Relaxed surfaces of Ti2Al3 (C2/m)

Miller indices refer to the conventional cell with roughly a = 9.8 Å, b = 5.6 Å, c = 23.2 Å, beta = 99.1°. A slab's termination, or an adsorbate's site, needn't be the most stable one. Unless it was free, the lattice is the bulk crystal's, which may come from another functional.

A (001) slab (24 Al and 16 Ti atoms), relaxed in PBEsol:
40
Lattice="5.5775 0 0 2.7888 4.9035 0 0 0 35.4557" pbc="T T F"
Al 5.578 1.209 7.192
Al 4.187 3.656 7.292
Al 6.968 3.656 7.292
Ti 2.789 1.208 7.514
Al 1.379 0.364 9.653
Al 4.198 0.364 9.653
Ti 2.789 2.806 9.68
Ti 5.578 2.83 9.759
Al 1.385 1.944 11.983
Al 4.193 1.944 11.983
Ti 2.789 4.402 11.966
Al 5.578 4.388 11.983
Ti 2.789 1.045 14.214
Ti 5.578 1.042 14.331
Al 4.177 3.498 14.288
Al 6.978 3.498 14.288
Al 1.396 0.197 16.575
Al 4.181 0.197 16.575
Ti 2.789 2.642 16.59
Ti 5.578 2.661 16.575
Al 1.396 1.781 18.881
Al 4.181 1.781 18.881
Ti 2.789 4.22 18.88
Ti 5.578 4.239 18.865
Ti 5.578 0.936 21.125
Ti 2.789 0.932 21.241
Al 4.189 3.383 21.168
Al 6.966 3.383 21.168
Al 1.385 0.034 23.473
Al 4.193 0.034 23.473
Al 2.789 2.493 23.472
Ti 5.578 2.479 23.489
Ti 2.789 4.051 25.696
Al 1.379 1.614 25.803
Al 4.198 1.614 25.803
Ti 5.578 4.075 25.776
Ti 2.789 0.769 27.941
Al 4.18 3.225 28.163
Al 6.975 3.225 28.163
Al 5.578 0.768 28.264

A (11-2) slab (72 Al and 48 Ti atoms), relaxed in PBEsol:
120
Lattice="5.6411 0 0 2.3645 24.2339 0 0 0 26.2534" pbc="T T F"
Al 5.331 8.216 7.242
Al 6.622 15.422 7.218
Al 1.213 0.941 7.318
Al 2.566 3.367 7.285
Ti 1.099 5.794 7.34
Al 3.911 5.813 7.252
Al 1.059 10.643 7.262
Al 3.881 10.606 7.254
Al 2.43 13.007 7.311
Al 3.802 15.425 7.32
Al 5.12 17.853 7.302
Al 6.522 20.28 7.286
Al 2.222 22.734 7.319
Ti 3.713 20.291 7.43
Ti 5.052 22.706 7.432
Ti 4.036 0.906 7.455
Ti 5.262 13.01 7.538
Ti 2.351 17.831 7.502
Ti 5.384 3.386 7.552
Ti 2.471 8.234 7.558
Ti 5.422 6.553 9.64
Al 5.531 1.687 9.682
Ti 2.725 1.767 9.687
Al 1.226 4.144 9.677
Al 4.014 4.172 9.695
Al 2.577 6.547 9.665
Al 1.083 9.021 9.682
Al 3.947 8.965 9.692
Al 5.279 11.421 9.668
Ti 3.843 13.839 9.689
Al 6.674 13.823 9.679
Al 2.369 16.226 9.67
Ti 5.185 16.249 9.749
Al 3.751 18.653 9.669
Ti 6.546 18.675 9.658
Ti 2.34 21.06 9.681
Al 5.146 21.071 9.662
Ti 3.717 23.502 9.68
Al 6.517 23.5 9.657
Ti 2.477 11.372 9.759
Al 2.758 0.052 11.98
Ti 5.559 0.059 11.952
Ti 1.326 2.433 12.004
Al 4.142 2.469 12.007
Ti 2.658 4.892 11.973
Al 5.491 4.904 11.964
Al 1.199 7.332 11.956
Ti 4.036 7.298 11.968
Al 2.581 9.702 11.978
Ti 5.378 9.796 11.951
Al 3.926 12.198 11.957
Al 6.749 12.156 11.998
Ti 2.467 14.584 11.985
Al 5.296 14.584 12.002
Al 3.809 16.999 12
Al 6.641 17.004 11.988
Al 2.347 19.447 11.969
Ti 5.158 19.372 11.979
Al 3.746 21.86 11.973
Ti 6.557 21.871 11.954
Ti 3.796 20.248 14.249
Al 6.621 20.212 14.246
Al 1.376 0.821 14.281
Ti 4.206 0.81 14.299
Al 2.774 3.235 14.285
Ti 5.605 3.309 14.275
Al 1.313 5.682 14.254
Al 4.121 5.677 14.265
Ti 2.654 8.097 14.268
Al 5.467 8.097 14.251
Al 1.196 10.484 14.296
Al 4.014 10.526 14.255
Ti 5.385 12.885 14.302
Al 2.541 12.979 14.275
Al 3.923 15.349 14.298
Ti 6.727 15.383 14.286
Ti 2.464 17.79 14.281
Al 5.272 17.777 14.289
Al 2.363 22.63 14.273
Ti 5.204 22.623 14.302
Ti 5.578 6.432 16.504
Ti 2.644 11.309 16.494
Ti 2.782 1.621 16.572
Al 5.617 1.61 16.592
Al 1.371 4.028 16.585
Ti 4.217 4.007 16.596
Al 2.752 6.455 16.583
Ti 1.278 8.842 16.564
Al 4.089 8.859 16.574
Al 5.484 11.26 16.585
Al 4.039 13.66 16.571
Al 6.816 13.716 16.561
Al 2.545 16.134 16.588
Ti 5.341 16.128 16.613
Al 3.896 18.537 16.576
Al 6.749 18.509 16.558
Ti 2.397 20.914 16.567
Al 5.232 20.995 16.572
Ti 3.77 23.413 16.573
Al 6.61 23.415 16.597
Ti 5.501 9.671 18.716
Ti 2.651 14.448 18.695
Ti 5.379 19.295 18.701
Ti 1.409 2.391 18.823
Ti 2.771 4.85 18.751
Ti 6.727 21.775 18.798
Ti 2.434 24.209 18.822
Al 1.32 7.256 18.933
Al 2.692 9.675 18.943
Ti 4.023 16.887 18.914
Al 3.909 21.74 18.935
Al 5.265 24.181 18.934
Al 4.241 2.402 18.968
Al 5.643 4.829 18.951
Al 4.14 7.259 19.036
Al 4.063 12.038 18.991
Al 1.24 12.075 18.999
Al 5.432 14.465 19.011
Al 6.852 16.869 19.001
Al 2.556 19.314 18.969
